Relaxed surfaces of W4Tc (I4/m)

Miller indices refer to the conventional cell with roughly a = 7.0 Å, c = 3.1 Å. A slab's termination, or an adsorbate's site, needn't be the most stable one. Unless it was free, the lattice is the bulk crystal's, which may come from another functional.

A (310) slab (6 Tc and 24 W atoms), relaxed in r2SCAN:
30
Lattice="3.1481 0 0 1.5741 11.132 0 0 0 25.8968" pbc="T T F"
W 1.574 2.228 7.445
W 3.148 4.463 7.436
W 1.574 6.665 7.436
W 1.574 11.13 7.427
Tc 3.148 8.895 7.53
W 3.148 2.222 9.597
Tc 1.574 4.452 9.589
W 3.148 6.678 9.591
W 1.574 8.914 9.607
W 3.148 11.127 9.583
Tc 3.148 0.007 11.83
W 1.574 2.237 11.816
W 3.148 4.46 11.85
W 1.574 6.663 11.826
W 3.148 8.895 11.85
W 3.148 2.219 14.047
W 1.574 8.916 14.047
W 1.574 0.016 14.071
W 1.574 4.442 14.081
Tc 3.148 6.673 14.067
W 0 0.001 16.306
Tc 1.574 2.227 16.308
W 3.148 4.457 16.3
W 1.574 6.684 16.314
W 3.148 8.897 16.29
Tc 1.574 8.916 18.367
W 1.574 0.014 18.461
W 3.148 2.217 18.461
W 1.574 4.451 18.452
W 3.148 6.682 18.47

A (121) slab (6 Tc and 24 W atoms), relaxed in r2SCAN:
30
Lattice="5.2213 0 0 1.4236 6.7124 0 0 0 25.8946" pbc="T T F"
W 0.004 0.002 7.441
W 2.391 1.339 7.446
W 4.259 5.383 7.433
Tc 4.749 2.7 7.514
W 1.881 4.036 7.456
W 3.801 0.675 9.588
W 0.944 2.01 9.604
W 3.311 3.371 9.595
Tc 5.706 4.712 9.599
W 2.859 6.037 9.589
Tc 0.001 0.003 11.834
W 2.388 1.337 11.833
W 4.748 2.698 11.821
W 1.891 4.022 11.846
W 4.258 5.374 11.834
W 5.703 4.703 14.049
W 3.783 0.676 14.062
Tc 0.948 2.01 14.06
W 3.336 3.352 14.061
W 2.846 6.027 14.074
W 0.005 0.003 16.291
W 2.369 1.339 16.307
W 4.735 2.689 16.306
Tc 1.888 4.014 16.296
W 4.283 5.355 16.3
W 3.779 0.674 18.449
W 5.713 4.69 18.439
Tc 2.845 6.026 18.38
W 0.945 2.011 18.454
W 3.335 3.343 18.462

A (110) slab (3 Tc and 12 W atoms), relaxed in r2SCAN with the first 5 atoms held:
15
Lattice="3.1481 0 0 1.5741 4.9784 0 0 0 28.6855" pbc="T T F"
Tc 1.574 0 12.348
W 3.148 2.007 13.338
W 1.574 3.989 14.355
W 1.574 0.99 15.32
W 3.148 2.972 16.337
Tc 3.148 0.114 7.621
W 1.574 1.995 8.35
W 3.148 3.974 9.341
W 3.148 1.004 10.362
W 1.573 2.987 11.342
Tc 1.574 4.962 17.34
W 1.575 1.995 18.312
W 3.147 4.013 19.353
W 3.149 1.061 20.309
W 1.573 2.98 21.124

A (100) slab (4 Tc and 16 W atoms), relaxed in r2SCAN:
20
Lattice="3.1481 0 0 0 7.0405 0 0 0 28.1037" pbc="T T F"
W 0 4.096 7.519
W 1.574 2.15 8.074
Tc 0 0.046 8.879
W 1.574 4.941 9.41
W 0 2.805 10.195
W 1.574 0.702 10.86
W 0 5.617 11.591
Tc 1.574 3.529 12.269
W 0 1.396 13.016
W 1.574 6.333 13.67
W 0 4.228 14.433
W 1.574 2.124 15.087
Tc 0 7.032 15.835
W 1.574 4.944 16.513
W 0 2.818 17.243
W 1.574 0.715 17.909
W 0 5.619 18.694
Tc 1.574 3.474 19.225
W 0 1.37 20.03
W 1.574 6.464 20.584

A (210) slab (14 Tc and 56 W atoms), relaxed in r2SCAN:
70
Lattice="6.2962 0 0 0 15.743 0 0 0 25.7601" pbc="T T F"
Tc -0.001 0.152 7.616
W 4.741 2.206 7.849
W 1.559 2.207 7.851
W 0.001 4.357 8.09
W 3.15 4.393 8.095
W 1.578 6.581 8.389
W 4.72 6.583 8.386
W 0.002 8.786 8.673
W 3.148 8.772 8.67
Tc 1.572 10.974 9.07
Tc 4.724 10.977 9.065
W 6.295 13.181 9.242
W 3.149 13.202 9.299
W 1.572 15.397 9.539
W 4.721 15.398 9.541
W 3.147 1.852 9.905
W 6.294 1.885 9.938
W 1.575 4.088 10.236
W 4.72 4.09 10.231
Tc 0 6.287 10.494
Tc 3.148 6.311 10.515
W 1.575 8.499 10.8
W 4.723 8.5 10.798
W 0.001 10.716 11.123
W 3.149 10.711 11.128
W 1.575 12.928 11.426
W 4.724 12.92 11.413
W 6.295 15.114 11.749
W 3.15 15.111 11.791
Tc 1.578 1.574 12.124
Tc 4.719 1.59 12.119
W 3.149 3.791 12.425
W 6.295 3.793 12.429
W 1.574 5.994 12.748
W 4.722 5.992 12.742
W 0 8.175 13.012
W 3.148 8.177 13.018
W 1.575 10.376 13.331
W 4.722 10.378 13.335
Tc 3.151 12.579 13.641
Tc 6.293 12.595 13.636
W 1.575 14.798 14.011
W 4.721 14.801 13.969
W -0.001 1.241 14.334
W 3.146 1.249 14.347
W 1.573 3.453 14.637
W 4.721 3.458 14.632
W -0.001 5.669 14.96
W 3.147 5.669 14.962
Tc 4.723 7.857 15.245
Tc 1.574 7.881 15.266
W 3.15 10.079 15.529
W 6.295 10.081 15.524
W 1.576 12.284 15.822
W 4.724 12.316 15.855
W 0.002 14.514 16.221
W 3.149 14.514 16.219
W 1.576 0.987 16.518
W 4.722 0.967 16.462
Tc 0.002 3.195 16.69
Tc 3.146 3.192 16.695
W 1.572 5.382 17.088
W 4.722 5.397 17.09
W 3.15 7.586 17.374
W 6.292 7.587 17.371
W 1.573 9.811 17.671
W 4.72 9.776 17.665
W 0.015 11.961 17.909
W 3.129 11.963 17.911
Tc 1.575 14.017 18.144

A (431) slab (8 Tc and 32 W atoms), relaxed in r2SCAN:
40
Lattice="5.2213 0 0 1.8996 11.6256 0 0 0 23.764" pbc="T T F"
W 5.747 5.131 7.535
W 2.849 0.48 7.569
W 4.37 2.783 7.598
W 1.937 7.431 7.555
Tc 3.356 9.753 7.619
W 1.944 3.137 8.613
W 3.336 5.442 8.62
W 4.756 7.783 8.642
W 6.195 10.136 8.623
Tc 0.501 0.83 8.653
W 3.287 1.142 9.95
W 6.162 5.79 9.946
Tc 4.742 3.468 9.954
W 2.362 8.118 9.955
W 3.784 10.433 9.963
W 0.931 1.538 11.22
W 2.365 3.868 11.187
Tc 3.798 6.196 11.202
W 5.232 8.524 11.21
W 6.642 10.848 11.19
W 3.816 1.95 12.544
W 5.226 4.265 12.574
W 1.415 6.589 12.554
Tc 2.848 8.918 12.562
W 4.281 11.246 12.577
Tc 0.005 0.02 13.81
W 1.46 2.346 13.814
W 2.863 4.68 13.801
W 4.284 6.995 13.809
W 5.706 9.324 13.818
Tc 4.245 2.659 15.111
W 5.672 4.978 15.141
W 1.89 7.331 15.122
W 3.31 9.671 15.144
W 2.803 0.351 15.151
Tc 3.29 5.361 16.145
W 0.377 0.705 16.166
W 1.898 3.009 16.195
W 4.709 7.682 16.209
W 6.12 9.983 16.229

A (312) slab (8 Tc and 32 W atoms), relaxed in r2SCAN:
40
Lattice="5.2213 0 0 -1.8981 11.6265 0 0 0 23.7512" pbc="T T F"
W 0.506 7.686 7.54
W 4.806 0.675 7.561
W 3.401 3.054 7.572
W 1.896 5.357 7.572
Tc -0.905 9.987 7.604
W 2.408 0.35 8.611
W 0.974 2.676 8.623
W 3.331 7.336 8.632
W 1.909 9.652 8.602
Tc -0.458 5.01 8.655
Tc 5.197 0.045 9.942
W 3.79 2.352 9.943
W -0.494 9.316 9.946
W 2.341 4.681 9.957
W 0.947 6.999 9.955
W 1.429 1.932 11.194
W -0.012 4.263 11.209
Tc 3.792 6.606 11.209
W 2.373 8.939 11.188
W 0.937 11.246 11.183
Tc 4.277 1.532 12.542
W 2.86 3.875 12.542
W 1.419 6.206 12.557
W 0.014 8.518 12.568
W -1.422 10.826 12.563
W 1.902 1.139 13.796
W 0.508 3.457 13.795
W -0.942 5.786 13.809
Tc 2.873 8.093 13.809
W 1.444 10.449 13.805
W 4.739 0.802 15.119
Tc 3.307 3.128 15.096
W 1.874 5.463 15.129
W 0.44 7.788 15.141
W -0.959 10.113 15.149
Tc 1.856 9.778 16.148
W 2.342 0.452 16.212
W 0.953 2.782 16.179
W -0.553 5.084 16.179
W 3.264 7.463 16.19

A (231) slab (7 Tc and 28 W atoms), relaxed in r2SCAN with the first 13 atoms held:
35
Lattice="5.2213 0 0 2.3726 9.0053 0 0 0 26.0263" pbc="T T F"
W 4.731 3.709 11.018
W 2.367 2.394 11.366
W 5.227 1.107 11.67
W 5.235 8.797 12.019
Tc 2.847 7.504 12.348
W 5.68 6.21 12.677
W 3.316 4.895 13.026
W 0.955 3.608 13.33
W 3.812 2.293 13.678
Tc 1.424 1 14.008
W 6.63 8.712 14.337
W 4.265 7.396 14.685
W 1.904 6.11 14.989
Tc 7.566 8.913 7.588
W 5.308 7.712 7.847
W 2.892 6.439 8.12
W 5.716 5.153 8.43
W 3.312 3.82 8.773
Tc 0.974 2.568 9.139
W 3.821 1.225 9.302
W 3.814 8.948 9.671
W 6.664 7.61 10.041
W 4.291 6.297 10.353
Tc 1.908 5.008 10.665
W 4.747 4.798 15.34
Tc 2.348 3.481 15.665
W 5.201 2.205 15.976
W 2.816 0.867 16.359
W 2.823 8.585 16.708
W 5.669 7.261 16.951
Tc 3.319 5.968 17.183
W 6.142 4.641 17.586
W 3.745 3.397 17.908
W 1.33 2.119 18.201
W 4.221 0.926 18.466

A (321) slab (7 Tc and 28 W atoms), relaxed in r2SCAN:
35
Lattice="5.2213 0 0 -2.3726 9.0053 0 0 0 26.0001" pbc="T T F"
W 1.051 1.994 7.581
W 2.411 4.206 7.879
Tc -1.369 6.505 8.226
W -0.02 8.845 8.484
W 3.848 2.099 8.72
W -0.01 4.429 8.992
W 1.462 6.72 9.284
Tc 2.816 8.992 9.622
W 1.426 2.303 10.024
W 2.831 4.595 10.348
W -0.951 6.882 10.664
W 2.821 0.192 10.977
Tc 4.263 2.501 11.338
W 0.474 4.793 11.662
W 1.891 7.101 11.973
W 0.46 0.382 12.321
W 1.884 2.689 12.681
Tc 3.323 5.003 13
W -0.459 7.316 13.319
W 3.338 0.618 13.68
W -0.466 2.904 14.027
W 0.951 5.212 14.338
Tc 2.383 7.504 14.662
W 0.976 0.808 15.023
W 2.376 3.123 15.336
W -1.406 5.41 15.652
W -0.001 7.702 15.976
Tc 3.83 1.013 16.378
W -0.037 3.285 16.716
W 1.435 5.576 17.008
W 2.798 7.906 17.28
W 1.445 1.16 17.516
Tc 2.794 3.5 17.774
W -0.986 5.799 18.121
W 0.374 8.011 18.419
